Relaxed crystal structures

Sc3S4 (R-3m), relaxed in r2SCAN:
{"group": "R-3m", "cell": {"a": 3.703, "c": 36.674}, "sites": [["Sc", "3a", 0, 0, 0], ["Sc", "6c", 0, 0, 0.4212], ["S", "6c", 0, 0, 0.1216], ["S", "6c", 0, 0, 0.292]]}

Bi3S4 (R-3m), relaxed in r2SCAN:
{"group": "R-3m", "cell": {"a": 4.193, "c": 37.407}, "sites": [["Bi", "3a", 0, 0, 0], ["Bi", "6c", 0, 0, 0.4263], ["S", "6c", 0, 0, 0.1268], ["S", "6c", 0, 0, 0.2921]]}

PbBi2S4 (R-3m), no spin, relaxed in r2SCAN:
{"group": "R-3m", "cell": {"a": 4.081, "c": 39.404}, "sites": [["Pb", "3a", 0, 0, 0], ["Bi", "6c", 0, 0, 0.426], ["S", "6c", 0, 0, 0.1279], ["S", "6c", 0, 0, 0.2879]]}

Y3S4 (Pm-3m), relaxed in r2SCAN:
{"group": "Pm-3m", "cell": {"a": 5.484}, "sites": [["Y", "3c", 0, 0.5, 0.5], ["S", "3d", 0.5, 0, 0], ["S", "1b", 0.5, 0.5, 0.5]]}
